Relaxed surfaces of Pb4SnTe5 (R-3m)

Miller indices refer to the conventional cell with roughly a = 4.7 Å, c = 56.2 Å. A slab's termination, or an adsorbate's site, needn't be the most stable one. Unless it was free, the lattice is the bulk crystal's, which may come from another functional.

A (1 0 -1 10) slab (12 Pb, 3 Sn and 15 Te atoms), relaxed in r2SCAN+rVV10:
30
Lattice="4.5645 0 0 0 22.8589 0 0 0 20.9825" pbc="T T F"
Te 0 4.572 7.268
Te 0 9.183 7.299
Te 0 13.794 7.33
Te 0 22.818 7.266
Pb 2.282 2.4 7.369
Pb 2.282 7.003 7.39
Pb 2.282 11.611 7.416
Te 0 18.221 7.383
Pb 2.282 20.655 7.388
Sn 2.282 16.138 7.458
Te 2.282 2.269 10.469
Pb 0 4.57 10.479
Te 2.282 6.872 10.491
Pb 0 9.174 10.503
Te 2.282 11.475 10.514
Pb 0 13.777 10.507
Te 2.282 16.088 10.479
Sn 0 18.302 10.491
Te 2.282 20.515 10.503
Pb 0 22.826 10.476
Sn 2.282 20.465 13.524
Pb 2.282 2.133 13.566
Pb 2.282 6.742 13.593
Pb 2.282 11.344 13.614
Pb 2.282 15.948 13.594
Te 0 18.383 13.599
Te 0 4.561 13.683
Te 0 9.172 13.714
Te 0 13.786 13.717
Te 0 22.81 13.653

A (1 0 -1 10) slab with O added as an adsorbate (1 O, 24 Pb, 6 Sn and 30 Te atoms), relaxed in r2SCAN+rVV10 with the first 40 atoms held:
61
Lattice="9.129 0 0 0 22.8589 0 0 0 20.9825" pbc="T T F"
Te 0 4.572 6.018
Te 4.564 4.572 6.018
Te 0 9.183 6.049
Te 4.564 9.183 6.049
Te 0 22.818 6.016
Te 4.564 22.818 6.016
Pb 2.282 2.4 6.119
Pb 6.847 2.4 6.119
Pb 2.282 7.003 6.14
Pb 6.847 7.003 6.14
Te 0 13.794 6.08
Te 4.564 13.794 6.08
Te 0 18.221 6.133
Te 4.564 18.221 6.133
Pb 2.282 20.655 6.138
Pb 6.847 20.655 6.138
Pb 2.282 11.611 6.166
Pb 6.847 11.611 6.166
Sn 2.282 16.138 6.208
Sn 6.847 16.138 6.208
Te 2.282 2.269 9.219
Te 6.847 2.269 9.219
Pb 0 4.57 9.229
Pb 4.564 4.57 9.229
Te 2.282 6.872 9.241
Te 6.847 6.872 9.241
Te 2.282 16.088 9.229
Te 6.847 16.088 9.229
Sn 0 18.302 9.241
Sn 4.564 18.302 9.241
Pb 0 22.826 9.226
Pb 4.564 22.826 9.226
Pb 0 9.174 9.253
Pb 4.564 9.174 9.253
Te 2.282 11.475 9.264
Te 6.847 11.475 9.264
Pb 0 13.777 9.257
Pb 4.564 13.777 9.257
Te 2.282 20.515 9.253
Te 6.847 20.515 9.253
O 0.879 22.556 11.59
Pb 2.175 2.423 12.328
Pb 6.78 2.508 12.311
Pb 2.266 7.071 12.339
Pb 6.825 7.094 12.342
Pb 2.215 16.285 12.327
Pb 6.817 16.296 12.341
Te 9.094 18.364 12.332
Sn 6.681 20.724 12.282
Sn 2.17 20.981 12.27
Te 9.088 4.554 12.414
Pb 2.271 11.691 12.364
Pb 6.824 11.689 12.362
Te 4.54 18.375 12.366
Te 4.574 22.803 12.429
Te 4.417 4.51 12.454
Te 9.087 9.149 12.46
Te 4.538 9.155 12.454
Te 4.54 13.767 12.463
Te 9.118 13.766 12.468
Te 8.863 0.014 13.218

A (1 0 -1 10) slab with O added as an adsorbate (1 O, 24 Pb, 6 Sn and 30 Te atoms), relaxed in r2SCAN+rVV10 with the first 40 atoms held:
61
Lattice="9.129 0 0 0 22.8589 0 0 0 20.9825" pbc="T T F"
Te 0 4.572 6.018
Te 4.564 4.572 6.018
Te 0 9.183 6.049
Te 4.564 9.183 6.049
Te 0 22.818 6.016
Te 4.564 22.818 6.016
Pb 2.282 2.4 6.119
Pb 6.847 2.4 6.119
Pb 2.282 7.003 6.14
Pb 6.847 7.003 6.14
Te 0 13.794 6.08
Te 4.564 13.794 6.08
Te 0 18.221 6.133
Te 4.564 18.221 6.133
Pb 2.282 20.655 6.138
Pb 6.847 20.655 6.138
Pb 2.282 11.611 6.166
Pb 6.847 11.611 6.166
Sn 2.282 16.138 6.208
Sn 6.847 16.138 6.208
Te 2.282 2.269 9.219
Te 6.847 2.269 9.219
Pb 0 4.57 9.229
Pb 4.564 4.57 9.229
Te 2.282 6.872 9.241
Te 6.847 6.872 9.241
Te 2.282 16.088 9.229
Te 6.847 16.088 9.229
Sn 0 18.302 9.241
Sn 4.564 18.302 9.241
Pb 0 22.826 9.226
Pb 4.564 22.826 9.226
Pb 0 9.174 9.253
Pb 4.564 9.174 9.253
Te 2.282 11.475 9.264
Te 6.847 11.475 9.264
Pb 0 13.777 9.257
Pb 4.564 13.777 9.257
Te 2.282 20.515 9.253
Te 6.847 20.515 9.253
O 9.126 10.01 11.712
Pb 2.271 2.077 12.314
Pb 6.851 2.074 12.314
Pb 2.319 6.688 12.35
Pb 6.8 6.696 12.349
Pb 2.345 15.85 12.335
Pb 6.773 15.854 12.335
Sn 2.254 20.395 12.27
Sn 6.863 20.393 12.27
Te 0 4.552 12.41
Te 4.564 9.167 12.404
Pb 2.056 11.22 12.37
Pb 7.05 11.212 12.373
Te 0.002 18.346 12.352
Te 4.565 18.358 12.361
Te 0.001 22.789 12.414
Te 4.566 22.8 12.396
Te 4.565 4.546 12.476
Te 4.566 13.66 12.475
Te 0 13.803 12.5
Te 9.127 9.005 13.483

A (1 0 -1 10) slab with O added as an adsorbate (1 O, 24 Pb, 6 Sn and 30 Te atoms), relaxed in r2SCAN+rVV10 with the first 40 atoms held:
61
Lattice="9.129 0 0 0 22.8589 0 0 0 20.9825" pbc="T T F"
Te 0 4.572 6.018
Te 4.564 4.572 6.018
Te 0 9.183 6.049
Te 4.564 9.183 6.049
Te 0 22.818 6.016
Te 4.564 22.818 6.016
Pb 2.282 2.4 6.119
Pb 6.847 2.4 6.119
Pb 2.282 7.003 6.14
Pb 6.847 7.003 6.14
Te 0 13.794 6.08
Te 4.564 13.794 6.08
Te 0 18.221 6.133
Te 4.564 18.221 6.133
Pb 2.282 20.655 6.138
Pb 6.847 20.655 6.138
Pb 2.282 11.611 6.166
Pb 6.847 11.611 6.166
Sn 2.282 16.138 6.208
Sn 6.847 16.138 6.208
Te 2.282 2.269 9.219
Te 6.847 2.269 9.219
Pb 0 4.57 9.229
Pb 4.564 4.57 9.229
Te 2.282 6.872 9.241
Te 6.847 6.872 9.241
Te 2.282 16.088 9.229
Te 6.847 16.088 9.229
Sn 0 18.302 9.241
Sn 4.564 18.302 9.241
Pb 0 22.826 9.226
Pb 4.564 22.826 9.226
Pb 0 9.174 9.253
Pb 4.564 9.174 9.253
Te 2.282 11.475 9.264
Te 6.847 11.475 9.264
Pb 0 13.777 9.257
Pb 4.564 13.777 9.257
Te 2.282 20.515 9.253
Te 6.847 20.515 9.253
Pb 2.285 6.975 12.343
Pb 6.849 7.023 12.339
Pb 6.847 11.647 12.348
Pb 2.28 16.327 12.31
Te 4.595 18.394 12.321
Te 9.103 18.392 12.322
Sn 6.846 20.721 12.253
Pb 6.853 2.34 12.364
Te 0.001 9.197 12.447
Te 4.568 9.196 12.447
Pb 2.283 11.647 12.359
Pb 6.848 16.311 12.359
Te 4.648 22.799 12.39
Te 9.054 22.799 12.392
Te 4.607 4.652 12.467
Te 9.089 4.653 12.466
Te 0.031 13.782 12.453
Te 4.539 13.78 12.453
Pb 2.284 2.512 12.624
Sn 2.29 22.427 14.376
O 2.296 1.517 14.549

A (1 0 -1 10) slab with O added as an adsorbate (1 O, 24 Pb, 6 Sn and 30 Te atoms), relaxed in r2SCAN+rVV10 with the first 40 atoms held:
61
Lattice="9.129 0 0 0 22.8589 0 0 0 20.9825" pbc="T T F"
Te 0 4.572 6.018
Te 4.564 4.572 6.018
Te 0 9.183 6.049
Te 4.564 9.183 6.049
Te 0 22.818 6.016
Te 4.564 22.818 6.016
Pb 2.282 2.4 6.119
Pb 6.847 2.4 6.119
Pb 2.282 7.003 6.14
Pb 6.847 7.003 6.14
Te 0 13.794 6.08
Te 4.564 13.794 6.08
Te 0 18.221 6.133
Te 4.564 18.221 6.133
Pb 2.282 20.655 6.138
Pb 6.847 20.655 6.138
Pb 2.282 11.611 6.166
Pb 6.847 11.611 6.166
Sn 2.282 16.138 6.208
Sn 6.847 16.138 6.208
Te 2.282 2.269 9.219
Te 6.847 2.269 9.219
Pb 0 4.57 9.229
Pb 4.564 4.57 9.229
Te 2.282 6.872 9.241
Te 6.847 6.872 9.241
Te 2.282 16.088 9.229
Te 6.847 16.088 9.229
Sn 0 18.302 9.241
Sn 4.564 18.302 9.241
Pb 0 22.826 9.226
Pb 4.564 22.826 9.226
Pb 0 9.174 9.253
Pb 4.564 9.174 9.253
Te 2.282 11.475 9.264
Te 6.847 11.475 9.264
Pb 0 13.777 9.257
Pb 4.564 13.777 9.257
Te 2.282 20.515 9.253
Te 6.847 20.515 9.253
O 9.127 5.548 11.257
Sn 2.311 20.484 12.249
Sn 6.816 20.479 12.25
Pb 2.246 15.887 12.345
Pb 6.881 15.889 12.344
Te 0 18.334 12.342
Te 4.564 18.344 12.337
Pb 2.233 2.159 12.423
Pb 6.898 2.161 12.428
Te 4.568 4.349 12.393
Pb 1.735 6.201 12.449
Te 4.562 9.076 12.427
Pb 2.369 11.155 12.377
Pb 6.755 11.155 12.376
Te 0 13.777 12.447
Te 0.002 22.662 12.381
Pb 7.392 6.197 12.454
Te 9.128 9.067 12.508
Te 4.565 13.741 12.458
Te 4.562 22.696 12.458
Te -0.001 3.893 13.981

A (1 0 -1 10) slab with S added as an adsorbate (24 Pb, 1 S, 6 Sn and 30 Te atoms), relaxed in r2SCAN+rVV10 with the first 40 atoms held:
61
Lattice="9.129 0 0 0 22.8589 0 0 0 20.9825" pbc="T T F"
Te 0 4.572 6.018
Te 4.564 4.572 6.018
Te 0 9.183 6.049
Te 4.564 9.183 6.049
Te 0 22.818 6.016
Te 4.564 22.818 6.016
Pb 2.282 2.4 6.119
Pb 6.847 2.4 6.119
Pb 2.282 7.003 6.14
Pb 6.847 7.003 6.14
Te 0 13.794 6.08
Te 4.564 13.794 6.08
Te 0 18.221 6.133
Te 4.564 18.221 6.133
Pb 2.282 20.655 6.138
Pb 6.847 20.655 6.138
Pb 2.282 11.611 6.166
Pb 6.847 11.611 6.166
Sn 2.282 16.138 6.208
Sn 6.847 16.138 6.208
Te 2.282 2.269 9.219
Te 6.847 2.269 9.219
Pb 0 4.57 9.229
Pb 4.564 4.57 9.229
Te 2.282 6.872 9.241
Te 6.847 6.872 9.241
Te 2.282 16.088 9.229
Te 6.847 16.088 9.229
Sn 0 18.302 9.241
Sn 4.564 18.302 9.241
Pb 0 22.826 9.226
Pb 4.564 22.826 9.226
Pb 0 9.174 9.253
Pb 4.564 9.174 9.253
Te 2.282 11.475 9.264
Te 6.847 11.475 9.264
Pb 0 13.777 9.257
Pb 4.564 13.777 9.257
Te 2.282 20.515 9.253
Te 6.847 20.515 9.253
Pb 2.137 2.369 12.314
Pb 6.81 2.493 12.313
Pb 2.199 7.04 12.334
Pb 6.762 6.995 12.333
Te 9.095 18.412 12.313
Sn 6.508 20.603 12.306
Sn 2.271 20.896 12.299
Te 0.007 4.566 12.438
Te 4.584 4.558 12.42
Pb 2.225 11.596 12.356
Pb 6.675 11.59 12.366
Te 9.11 13.677 12.438
Te 4.566 18.344 12.392
Te 0.046 22.823 12.389
Te 4.558 22.838 12.417
Te 0.003 9.149 12.455
Te 4.563 9.14 12.466
Te 4.551 13.774 12.488
Pb 6.825 16.189 12.545
Pb 1.922 16.089 12.767
S 9.006 17.165 14.408

A (1 0 -1 10) slab with S added as an adsorbate (24 Pb, 1 S, 6 Sn and 30 Te atoms), relaxed in r2SCAN+rVV10 with the first 40 atoms held:
61
Lattice="9.129 0 0 0 22.8589 0 0 0 20.9825" pbc="T T F"
Te 0 4.572 6.018
Te 4.564 4.572 6.018
Te 0 9.183 6.049
Te 4.564 9.183 6.049
Te 0 22.818 6.016
Te 4.564 22.818 6.016
Pb 2.282 2.4 6.119
Pb 6.847 2.4 6.119
Pb 2.282 7.003 6.14
Pb 6.847 7.003 6.14
Te 0 13.794 6.08
Te 4.564 13.794 6.08
Te 0 18.221 6.133
Te 4.564 18.221 6.133
Pb 2.282 20.655 6.138
Pb 6.847 20.655 6.138
Pb 2.282 11.611 6.166
Pb 6.847 11.611 6.166
Sn 2.282 16.138 6.208
Sn 6.847 16.138 6.208
Te 2.282 2.269 9.219
Te 6.847 2.269 9.219
Pb 0 4.57 9.229
Pb 4.564 4.57 9.229
Te 2.282 6.872 9.241
Te 6.847 6.872 9.241
Te 2.282 16.088 9.229
Te 6.847 16.088 9.229
Sn 0 18.302 9.241
Sn 4.564 18.302 9.241
Pb 0 22.826 9.226
Pb 4.564 22.826 9.226
Pb 0 9.174 9.253
Pb 4.564 9.174 9.253
Te 2.282 11.475 9.264
Te 6.847 11.475 9.264
Pb 0 13.777 9.257
Pb 4.564 13.777 9.257
Te 2.282 20.515 9.253
Te 6.847 20.515 9.253
Pb 2.273 2.121 12.33
Pb 6.666 2.307 12.302
Pb 2.13 6.815 12.328
Pb 6.824 6.765 12.333
Te 0.125 18.329 12.315
Sn 2.117 20.828 12.289
Te 4.561 4.581 12.437
Te 9.101 4.568 12.428
Pb 6.729 11.327 12.352
Pb 2.265 11.382 12.36
Pb 2.192 15.744 12.363
Te 4.534 18.306 12.357
Te 4.541 22.829 12.409
Te 9.122 22.828 12.423
Te 4.546 9.148 12.46
Te 0.003 9.166 12.463
Te 9.098 13.719 12.49
Te 4.598 13.752 12.484
Pb 6.859 16.101 12.538
Sn 6.894 20.105 12.745
S 5.89 18.222 14.405

A (1 0 -1 10) slab with S added as an adsorbate (24 Pb, 1 S, 6 Sn and 30 Te atoms), relaxed in r2SCAN+rVV10 with the first 40 atoms held:
61
Lattice="9.129 0 0 0 22.8589 0 0 0 20.9825" pbc="T T F"
Te 0 4.572 6.018
Te 4.564 4.572 6.018
Te 0 9.183 6.049
Te 4.564 9.183 6.049
Te 0 22.818 6.016
Te 4.564 22.818 6.016
Pb 2.282 2.4 6.119
Pb 6.847 2.4 6.119
Pb 2.282 7.003 6.14
Pb 6.847 7.003 6.14
Te 0 13.794 6.08
Te 4.564 13.794 6.08
Te 0 18.221 6.133
Te 4.564 18.221 6.133
Pb 2.282 20.655 6.138
Pb 6.847 20.655 6.138
Pb 2.282 11.611 6.166
Pb 6.847 11.611 6.166
Sn 2.282 16.138 6.208
Sn 6.847 16.138 6.208
Te 2.282 2.269 9.219
Te 6.847 2.269 9.219
Pb 0 4.57 9.229
Pb 4.564 4.57 9.229
Te 2.282 6.872 9.241
Te 6.847 6.872 9.241
Te 2.282 16.088 9.229
Te 6.847 16.088 9.229
Sn 0 18.302 9.241
Sn 4.564 18.302 9.241
Pb 0 22.826 9.226
Pb 4.564 22.826 9.226
Pb 0 9.174 9.253
Pb 4.564 9.174 9.253
Te 2.282 11.475 9.264
Te 6.847 11.475 9.264
Pb 0 13.777 9.257
Pb 4.564 13.777 9.257
Te 2.282 20.515 9.253
Te 6.847 20.515 9.253
Pb 2.225 2.474 12.315
Pb 6.886 2.483 12.315
Pb 2.284 7.072 12.337
Pb 6.838 7.07 12.338
Te 9.126 18.443 12.298
Sn 2.387 20.829 12.296
Sn 6.703 20.8 12.295
Te 4.564 4.529 12.424
Te 9.128 4.578 12.438
Pb 2.305 11.665 12.362
Pb 6.811 11.665 12.362
Te 0.003 13.714 12.43
Te 4.569 18.347 12.401
Te 0.001 22.762 12.389
Te 4.562 22.854 12.415
Te 0.002 9.152 12.459
Te 4.566 9.156 12.46
Te 4.567 13.789 12.485
Pb 2.148 16.226 12.618
Pb 6.946 16.242 12.598
S 9.12 17.197 14.38

A (1 0 -1 10) slab with S added as an adsorbate (24 Pb, 1 S, 6 Sn and 30 Te atoms), relaxed in r2SCAN+rVV10 with the first 40 atoms held:
61
Lattice="9.129 0 0 0 22.8589 0 0 0 20.9825" pbc="T T F"
Te 0 4.572 6.018
Te 4.564 4.572 6.018
Te 0 9.183 6.049
Te 4.564 9.183 6.049
Te 0 22.818 6.016
Te 4.564 22.818 6.016
Pb 2.282 2.4 6.119
Pb 6.847 2.4 6.119
Pb 2.282 7.003 6.14
Pb 6.847 7.003 6.14
Te 0 13.794 6.08
Te 4.564 13.794 6.08
Te 0 18.221 6.133
Te 4.564 18.221 6.133
Pb 2.282 20.655 6.138
Pb 6.847 20.655 6.138
Pb 2.282 11.611 6.166
Pb 6.847 11.611 6.166
Sn 2.282 16.138 6.208
Sn 6.847 16.138 6.208
Te 2.282 2.269 9.219
Te 6.847 2.269 9.219
Pb 0 4.57 9.229
Pb 4.564 4.57 9.229
Te 2.282 6.872 9.241
Te 6.847 6.872 9.241
Te 2.282 16.088 9.229
Te 6.847 16.088 9.229
Sn 0 18.302 9.241
Sn 4.564 18.302 9.241
Pb 0 22.826 9.226
Pb 4.564 22.826 9.226
Pb 0 9.174 9.253
Pb 4.564 9.174 9.253
Te 2.282 11.475 9.264
Te 6.847 11.475 9.264
Pb 0 13.777 9.257
Pb 4.564 13.777 9.257
Te 2.282 20.515 9.253
Te 6.847 20.515 9.253
Pb 2.153 2.37 12.303
Pb 6.831 2.461 12.322
Pb 2.231 16.282 12.333
Pb 6.834 16.251 12.34
Sn 6.755 20.745 12.26
Sn 2.254 20.782 12.266
Te 9.113 4.528 12.439
Pb 6.655 6.789 12.356
Te 4.68 9.152 12.404
Pb 6.77 11.827 12.385
Te 4.573 18.353 12.35
Te 9.097 18.359 12.35
Te 4.537 22.772 12.407
Te 9.113 22.769 12.412
Te 4.495 4.513 12.457
Te 8.931 9.177 12.484
Pb 2.244 11.521 12.5
Te 0.033 13.759 12.486
Te 4.461 13.772 12.489
Pb 2.304 7.246 12.655
S 1.278 9.189 14.396

A (1 0 -1 10) slab with S added as an adsorbate (24 Pb, 1 S, 6 Sn and 30 Te atoms), relaxed in r2SCAN+rVV10 with the first 40 atoms held:
61
Lattice="9.129 0 0 0 22.8589 0 0 0 20.9825" pbc="T T F"
Te 0 4.572 6.018
Te 4.564 4.572 6.018
Te 0 9.183 6.049
Te 4.564 9.183 6.049
Te 0 22.818 6.016
Te 4.564 22.818 6.016
Pb 2.282 2.4 6.119
Pb 6.847 2.4 6.119
Pb 2.282 7.003 6.14
Pb 6.847 7.003 6.14
Te 0 13.794 6.08
Te 4.564 13.794 6.08
Te 0 18.221 6.133
Te 4.564 18.221 6.133
Pb 2.282 20.655 6.138
Pb 6.847 20.655 6.138
Pb 2.282 11.611 6.166
Pb 6.847 11.611 6.166
Sn 2.282 16.138 6.208
Sn 6.847 16.138 6.208
Te 2.282 2.269 9.219
Te 6.847 2.269 9.219
Pb 0 4.57 9.229
Pb 4.564 4.57 9.229
Te 2.282 6.872 9.241
Te 6.847 6.872 9.241
Te 2.282 16.088 9.229
Te 6.847 16.088 9.229
Sn 0 18.302 9.241
Sn 4.564 18.302 9.241
Pb 0 22.826 9.226
Pb 4.564 22.826 9.226
Pb 0 9.174 9.253
Pb 4.564 9.174 9.253
Te 2.282 11.475 9.264
Te 6.847 11.475 9.264
Pb 0 13.777 9.257
Pb 4.564 13.777 9.257
Te 2.282 20.515 9.253
Te 6.847 20.515 9.253
Sn 6.849 20.433 12.245
Pb 2.284 2.186 12.314
Pb 6.85 2.341 12.317
Pb 2.279 11.554 12.35
Pb 6.845 16.029 12.327
Te 4.605 18.367 12.335
Te 9.092 18.364 12.335
Sn 2.283 20.651 12.257
Pb 2.278 6.942 12.398
Te 0.028 9.161 12.425
Te 4.535 9.158 12.425
Te 0.011 13.779 12.444
Te 4.552 13.78 12.444
Pb 2.28 15.837 12.382
Te 4.557 22.74 12.407
Te 9.128 22.739 12.408
Te 0.045 4.453 12.456
Te 4.523 4.454 12.456
Pb 6.848 6.738 12.773
Pb 6.847 9.85 14.415
S 6.851 7.458 15.258

A (1 0 -1 10) slab with S added as an adsorbate (24 Pb, 1 S, 6 Sn and 30 Te atoms), relaxed in r2SCAN+rVV10 with the first 40 atoms held:
61
Lattice="9.129 0 0 0 22.8589 0 0 0 20.9825" pbc="T T F"
Te 0 4.572 6.018
Te 4.564 4.572 6.018
Te 0 9.183 6.049
Te 4.564 9.183 6.049
Te 0 22.818 6.016
Te 4.564 22.818 6.016
Pb 2.282 2.4 6.119
Pb 6.847 2.4 6.119
Pb 2.282 7.003 6.14
Pb 6.847 7.003 6.14
Te 0 13.794 6.08
Te 4.564 13.794 6.08
Te 0 18.221 6.133
Te 4.564 18.221 6.133
Pb 2.282 20.655 6.138
Pb 6.847 20.655 6.138
Pb 2.282 11.611 6.166
Pb 6.847 11.611 6.166
Sn 2.282 16.138 6.208
Sn 6.847 16.138 6.208
Te 2.282 2.269 9.219
Te 6.847 2.269 9.219
Pb 0 4.57 9.229
Pb 4.564 4.57 9.229
Te 2.282 6.872 9.241
Te 6.847 6.872 9.241
Te 2.282 16.088 9.229
Te 6.847 16.088 9.229
Sn 0 18.302 9.241
Sn 4.564 18.302 9.241
Pb 0 22.826 9.226
Pb 4.564 22.826 9.226
Pb 0 9.174 9.253
Pb 4.564 9.174 9.253
Te 2.282 11.475 9.264
Te 6.847 11.475 9.264
Pb 0 13.777 9.257
Pb 4.564 13.777 9.257
Te 2.282 20.515 9.253
Te 6.847 20.515 9.253
Sn 6.846 20.588 12.246
Pb 6.846 2.049 12.35
Pb 2.283 2.059 12.295
Pb 2.283 6.738 12.34
Pb 6.847 6.721 12.331
Te 4.594 18.38 12.294
Te 9.099 18.382 12.294
Te 0.036 4.561 12.419
Te 4.529 4.561 12.419
Te -0.001 9.156 12.445
Te 4.565 9.156 12.445
Pb 2.283 11.386 12.364
Pb 6.847 11.372 12.362
Pb 6.848 15.995 12.401
Te 4.608 22.794 12.402
Te 9.084 22.794 12.402
Te 4.599 13.719 12.477
Te 9.095 13.719 12.476
Pb 2.283 15.923 12.666
Sn 2.282 19.141 14.143
S 2.28 16.898 15.088

A (1 0 -1 10) slab (24 Pb, 6 Sn and 30 Te atoms), relaxed in r2SCAN+rVV10 with the first 40 atoms held:
60
Lattice="9.129 0 0 0 22.8589 0 0 0 20.9825" pbc="T T F"
Te 0 4.572 6.018
Te 4.564 4.572 6.018
Te 0 9.183 6.049
Te 4.564 9.183 6.049
Te 0 22.818 6.016
Te 4.564 22.818 6.016
Pb 2.282 2.4 6.119
Pb 6.847 2.4 6.119
Pb 2.282 7.003 6.14
Pb 6.847 7.003 6.14
Te 0 13.794 6.08
Te 4.564 13.794 6.08
Te 0 18.221 6.133
Te 4.564 18.221 6.133
Pb 2.282 20.655 6.138
Pb 6.847 20.655 6.138
Pb 2.282 11.611 6.166
Pb 6.847 11.611 6.166
Sn 2.282 16.138 6.208
Sn 6.847 16.138 6.208
Te 2.282 2.269 9.219
Te 6.847 2.269 9.219
Pb 0 4.57 9.229
Pb 4.564 4.57 9.229
Te 2.282 6.872 9.241
Te 6.847 6.872 9.241
Te 2.282 16.088 9.229
Te 6.847 16.088 9.229
Sn 0 18.302 9.241
Sn 4.564 18.302 9.241
Pb 0 22.826 9.226
Pb 4.564 22.826 9.226
Pb 0 9.174 9.253
Pb 4.564 9.174 9.253
Te 2.282 11.475 9.264
Te 6.847 11.475 9.264
Pb 0 13.777 9.257
Pb 4.564 13.777 9.257
Te 2.282 20.515 9.253
Te 6.847 20.515 9.253
Pb 2.279 2.467 12.313
Pb 6.843 2.468 12.315
Pb 2.281 7.074 12.339
Pb 6.846 7.075 12.339
Pb 2.282 16.276 12.336
Pb 6.851 16.284 12.335
Te 4.562 18.346 12.344
Te -0.001 18.35 12.345
Sn 2.282 20.792 12.27
Sn 6.847 20.789 12.268
Te -0.001 4.535 12.43
Te 4.563 4.535 12.43
Pb 2.284 11.686 12.362
Pb 6.846 11.68 12.361
Te 4.564 22.773 12.404
Te 9.126 22.772 12.404
Te 0.001 9.145 12.455
Te 4.564 9.143 12.454
Te 4.565 13.754 12.464
Te 9.127 13.752 12.464
